Relaxed structures: Sc4As3Te

In Sc4As3Te, one As atom in 18 (site 1 of 2) was replaced by P, Ni or Pb. All runs used one cell of 48 atoms, in which the atoms and the lattice relaxed.

Sc4As3Te (P63/mmc), relaxed in r2SCAN+rVV10:
{"group": "P6_3/mmc", "cell": {"a": 3.926, "c": 25.701}, "sites": [["As", "2a", 0, 0, 0], ["As", "4f", "1/3", "2/3", 0.6205], ["Sc", "4e", 0, 0, 0.175], ["Sc", "4f", "1/3", "2/3", 0.0584], ["Te", "2c", "1/3", "2/3", 0.25]]}

Sc4As3Te (P63/mmc), relaxed in HSEsol:
{"group": "P6_3/mmc", "cell": {"a": 3.895, "c": 25.472}, "sites": [["As", "2a", 0, 0, 0], ["As", "4f", "1/3", "2/3", 0.6204], ["Sc", "4e", 0, 0, 0.175], ["Sc", "4f", "1/3", "2/3", 0.0584], ["Te", "2c", "1/3", "2/3", 0.25]]}

P substituting for As (site 1 of 2) in Sc4As3Te (P63/mmc), 1 in 18, relaxed in r2SCAN:
{"group": "P-31m", "cell": {"a": 6.814, "c": 25.771}, "sites": [["As", "1b", 0, 0, 0.5], ["As", "2c", "1/3", "2/3", 0], ["As", "2d", "1/3", "2/3", 0.5], ["As", "6k", 0, 0.3333, 0.6207], ["As", "6k", 0, 0.3343, 0.8802], ["P", "1a", 0, 0, 0], ["Sc", "2e", 0, 0, 0.1741], ["Sc", "2e", 0, 0, 0.3247], ["Sc", "4h", "1/3", "2/3", 0.1742], ["Sc", "4h", "1/3", "2/3", 0.3247], ["Sc", "6k", 0, 0.3278, 0.0573], ["Sc", "6k", 0, "1/3", 0.4415], ["Te", "6k", 0, 0.3333, 0.2495]]}

P substituting for As (site 1 of 2) in Sc4As3Te (P63/mmc), 1 in 18, relaxed in PBEsol:
{"group": "P-31m", "cell": {"a": 6.736, "c": 25.406}, "sites": [["As", "1b", 0, 0, 0.5], ["As", "2c", "1/3", "2/3", 0], ["As", "2d", "1/3", "2/3", 0.5], ["As", "6k", 0, 0.3334, 0.6204], ["As", "6k", 0, 0.3346, 0.8806], ["P", "1a", 0, 0, 0], ["Sc", "2e", 0, 0, 0.1741], ["Sc", "2e", 0, 0, 0.3246], ["Sc", "4h", "1/3", "2/3", 0.1743], ["Sc", "4h", "1/3", "2/3", 0.3246], ["Sc", "6k", 0, 0.3275, 0.0573], ["Sc", "6k", 0, 0.3333, 0.4414], ["Te", "6k", 0, 0.3332, 0.2495]]}

P substituting for As (site 1 of 2) in Sc4As3Te (P63/mmc), 1 in 18, relaxed in r2SCAN+rVV10:
{"group": "P-31m", "cell": {"a": 6.791, "c": 25.675}, "sites": [["As", "1b", 0, 0, 0.5], ["As", "2c", "1/3", "2/3", 0], ["As", "2d", "1/3", "2/3", 0.5], ["As", "6k", 0, 0.3333, 0.6207], ["As", "6k", 0, 0.3343, 0.8802], ["P", "1a", 0, 0, 0], ["Sc", "2e", 0, 0, 0.1742], ["Sc", "2e", 0, 0, 0.3246], ["Sc", "4h", "1/3", "2/3", 0.1743], ["Sc", "4h", "1/3", "2/3", 0.3246], ["Sc", "6k", 0, 0.3279, 0.0574], ["Sc", "6k", 0, 0.3333, 0.4414], ["Te", "6k", 0, 0.3332, 0.2495]]}

P substituting for As (site 1 of 2) in Sc4As3Te (P63/mmc), 1 in 18, relaxed in HSEsol:
{"group": "P-31m", "cell": {"a": 6.738, "c": 25.446}, "sites": [["As", "1b", 0, 0, 0.5], ["As", "2c", "1/3", "2/3", 0], ["As", "2d", "1/3", "2/3", 0.5], ["As", "6k", 0, 0.3333, 0.6207], ["As", "6k", 0, 0.3345, 0.8803], ["P", "1a", 0, 0, 0], ["Sc", "2e", 0, 0, 0.1741], ["Sc", "2e", 0, 0, 0.3246], ["Sc", "4h", "1/3", "2/3", 0.1743], ["Sc", "4h", "1/3", "2/3", 0.3246], ["Sc", "6k", 0, 0.3277, 0.0573], ["Sc", "6k", 0, "1/3", 0.4415], ["Te", "6k", 0, 0.3332, 0.2495]]}

P substituting for As (site 1 of 2) in Sc4As3Te (P63/mmc), 1 in 18, relaxed in HSE06:
{"group": "P-31m", "cell": {"a": 6.798, "c": 25.69}, "sites": [["As", "1b", 0, 0, 0.5], ["As", "2c", "1/3", "2/3", 0], ["As", "2d", "1/3", "2/3", 0.5], ["As", "6k", 0, 0.3333, 0.6208], ["As", "6k", 0, 0.3344, 0.8802], ["P", "1a", 0, 0, 0], ["Sc", "2e", 0, 0, 0.174], ["Sc", "2e", 0, 0, 0.3247], ["Sc", "4h", "1/3", "2/3", 0.1741], ["Sc", "4h", "1/3", "2/3", 0.3247], ["Sc", "6k", 0, 0.3275, 0.0572], ["Sc", "6k", 0, 0.3333, 0.4415], ["Te", "6k", 0, 0.3333, 0.2495]]}

Ni substituting for As (site 1 of 2) in Sc4As3Te (P63/mmc), 1 in 18, relaxed in r2SCAN:
{"group": "P-31m", "cell": {"a": 6.809, "c": 25.779}, "sites": [["As", "1b", 0, 0, 0.5], ["As", "2c", "1/3", "2/3", 0], ["As", "2d", "1/3", "2/3", 0.5], ["As", "6k", 0, 0.3334, 0.6208], ["As", "6k", 0, 0.3345, 0.8805], ["Ni", "1a", 0, 0, 0], ["Sc", "2e", 0, 0, 0.1738], ["Sc", "2e", 0, 0, 0.3247], ["Sc", "4h", "1/3", "2/3", 0.175], ["Sc", "4h", "1/3", "2/3", 0.3245], ["Sc", "6k", 0, 0.3328, 0.0582], ["Sc", "6k", 0, 0.3334, 0.4414], ["Te", "6k", 0, 0.3329, 0.2495]]}

Ni substituting for As (site 1 of 2) in Sc4As3Te (P63/mmc), 1 in 18, relaxed in PBEsol:
{"group": "P-31m", "cell": {"a": 6.73, "c": 25.444}, "sites": [["As", "1b", 0, 0, 0.5], ["As", "2c", "1/3", "2/3", 0], ["As", "2d", "1/3", "2/3", 0.5], ["As", "6k", 0, 0.3335, 0.6203], ["As", "6k", 0, 0.3344, 0.8808], ["Ni", "1a", 0, 0, 0], ["Sc", "2e", 0, 0, 0.1742], ["Sc", "2e", 0, 0, 0.3248], ["Sc", "4h", "1/3", "2/3", 0.1754], ["Sc", "4h", "1/3", "2/3", 0.3245], ["Sc", "6k", 0, 0.3334, 0.4414], ["Sc", "6k", 0, 0.3335, 0.0585], ["Te", "6k", 0, 0.3329, 0.2496]]}

Ni substituting for As (site 1 of 2) in Sc4As3Te (P63/mmc), 1 in 18, relaxed in r2SCAN+rVV10:
{"group": "P-31m", "cell": {"a": 6.785, "c": 25.686}, "sites": [["As", "1b", 0, 0, 0.5], ["As", "2c", "1/3", "2/3", 0], ["As", "2d", "1/3", "2/3", 0.5], ["As", "6k", 0, 0.3334, 0.6207], ["As", "6k", 0, 0.3346, 0.8806], ["Ni", "1a", 0, 0, 0], ["Sc", "2e", 0, 0, 0.1739], ["Sc", "2e", 0, 0, 0.3246], ["Sc", "4h", "1/3", "2/3", 0.1751], ["Sc", "4h", "1/3", "2/3", 0.3244], ["Sc", "6k", 0, 0.3325, 0.0582], ["Sc", "6k", 0, 0.3334, 0.4414], ["Te", "6k", 0, 0.3329, 0.2495]]}

Ni substituting for As (site 1 of 2) in Sc4As3Te (P63/mmc), 1 in 18, relaxed in HSEsol:
{"group": "P-31m", "cell": {"a": 6.73, "c": 25.479}, "sites": [["As", "1b", 0, 0, 0.5], ["As", "2c", "1/3", "2/3", 0], ["As", "2d", "1/3", "2/3", 0.5], ["As", "6k", 0, 0.3335, 0.6206], ["As", "6k", 0, 0.3342, 0.8805], ["Ni", "1a", 0, 0, 0], ["Sc", "2e", 0, 0, 0.1742], ["Sc", "2e", 0, 0, 0.3247], ["Sc", "4h", "1/3", "2/3", 0.1755], ["Sc", "4h", "1/3", "2/3", 0.3245], ["Sc", "6k", 0, 0.3334, 0.4415], ["Sc", "6k", 0, 0.3349, 0.0588], ["Te", "6k", 0, 0.3329, 0.2496]]}

Ni substituting for As (site 1 of 2) in Sc4As3Te (P63/mmc), 1 in 18, relaxed in HSE06:
{"group": "P-31m", "cell": {"a": 6.792, "c": 25.72}, "sites": [["As", "1b", 0, 0, 0.5], ["As", "2c", "1/3", "2/3", 0], ["As", "2d", "1/3", "2/3", 0.5], ["As", "6k", 0, 0.3335, 0.6207], ["As", "6k", 0, 0.334, 0.8804], ["Ni", "1a", 0, 0, 0], ["Sc", "2e", 0, 0, 0.1741], ["Sc", "2e", 0, 0, 0.3249], ["Sc", "4h", "1/3", "2/3", 0.1754], ["Sc", "4h", "1/3", "2/3", 0.3246], ["Sc", "6k", 0, 0.3334, 0.4415], ["Sc", "6k", 0, 0.3356, 0.0588], ["Te", "6k", 0, 0.3329, 0.2497]]}

Pb substituting for As (site 1 of 2) in Sc4As3Te (P63/mmc), 1 in 18, relaxed in r2SCAN:
{"group": "P-31m", "cell": {"a": 6.854, "c": 25.864}, "sites": [["As", "1b", 0, 0, 0.5], ["As", "2c", "1/3", "2/3", 0], ["As", "2d", "1/3", "2/3", 0.5], ["As", "6k", 0, 0.3304, 0.8772], ["As", "6k", 0, 0.3334, 0.6198], ["Pb", "1a", 0, 0, 0], ["Sc", "2e", 0, 0, 0.1771], ["Sc", "2e", 0, 0, 0.3263], ["Sc", "4h", "1/3", "2/3", 0.1769], ["Sc", "4h", "1/3", "2/3", 0.3262], ["Sc", "6k", 0, 0.3333, 0.442], ["Sc", "6k", 0, 0.3492, 0.0611], ["Te", "6k", 0, 0.3334, 0.2516]]}

Pb substituting for As (site 1 of 2) in Sc4As3Te (P63/mmc), 1 in 18, relaxed in PBEsol:
{"group": "P-31m", "cell": {"a": 6.777, "c": 25.482}, "sites": [["As", "1b", 0, 0, 0.5], ["As", "2c", "1/3", "2/3", 0], ["As", "2d", "1/3", "2/3", 0.5], ["As", "6k", 0, 0.329, 0.8776], ["As", "6k", 0, 0.3333, 0.6194], ["Pb", "1a", 0, 0, 0], ["Sc", "2e", 0, 0, 0.1776], ["Sc", "2e", 0, 0, 0.3262], ["Sc", "4h", "1/3", "2/3", 0.1771], ["Sc", "4h", "1/3", "2/3", 0.3261], ["Sc", "6k", 0, 0.3333, 0.4419], ["Sc", "6k", 0, 0.351, 0.0616], ["Te", "6k", 0, 0.3337, 0.2516]]}

Pb substituting for As (site 1 of 2) in Sc4As3Te (P63/mmc), 1 in 18, relaxed in r2SCAN+rVV10:
{"group": "P-31m", "cell": {"a": 6.83, "c": 25.763}, "sites": [["As", "1b", 0, 0, 0.5], ["As", "2c", "1/3", "2/3", 0], ["As", "2d", "1/3", "2/3", 0.5], ["As", "6k", 0, 0.3303, 0.8773], ["As", "6k", 0, 0.3334, 0.6198], ["Pb", "1a", 0, 0, 0], ["Sc", "2e", 0, 0, 0.1772], ["Sc", "2e", 0, 0, 0.3261], ["Sc", "4h", "1/3", "2/3", 0.1769], ["Sc", "4h", "1/3", "2/3", 0.3261], ["Sc", "6k", 0, 0.3333, 0.4419], ["Sc", "6k", 0, 0.349, 0.0611], ["Te", "6k", 0, 0.3334, 0.2516]]}

Pb substituting for As (site 1 of 2) in Sc4As3Te (P63/mmc), 1 in 18, relaxed in HSEsol:
{"group": "P-31m", "cell": {"a": 6.778, "c": 25.536}, "sites": [["As", "1b", 0, 0, 0.5], ["As", "2c", "1/3", "2/3", 0], ["As", "2d", "1/3", "2/3", 0.5], ["As", "6k", 0, 0.3302, 0.8772], ["As", "6k", 0, 0.3334, 0.6197], ["Pb", "1a", 0, 0, 0], ["Sc", "2e", 0, 0, 0.1774], ["Sc", "2e", 0, 0, 0.3262], ["Sc", "4h", "1/3", "2/3", 0.1771], ["Sc", "4h", "1/3", "2/3", 0.3262], ["Sc", "6k", 0, 0.3333, 0.442], ["Sc", "6k", 0, 0.3492, 0.0611], ["Te", "6k", 0, 0.3335, 0.2517]]}

Pb substituting for As (site 1 of 2) in Sc4As3Te (P63/mmc), 1 in 18, relaxed in HSE06:
{"group": "P-31m", "cell": {"a": 6.84, "c": 25.783}, "sites": [["As", "1b", 0, 0, 0.5], ["As", "2c", "1/3", "2/3", 0], ["As", "2d", "1/3", "2/3", 0.5], ["As", "6k", 0, 0.3306, 0.877], ["As", "6k", 0, 0.3334, 0.6198], ["Pb", "1a", 0, 0, 0], ["Sc", "2e", 0, 0, 0.1771], ["Sc", "2e", 0, 0, 0.3264], ["Sc", "4h", "1/3", "2/3", 0.177], ["Sc", "4h", "1/3", "2/3", 0.3263], ["Sc", "6k", 0, 0.3333, 0.4421], ["Sc", "6k", 0, 0.3488, 0.061], ["Te", "6k", 0, 0.3333, 0.2517]]}
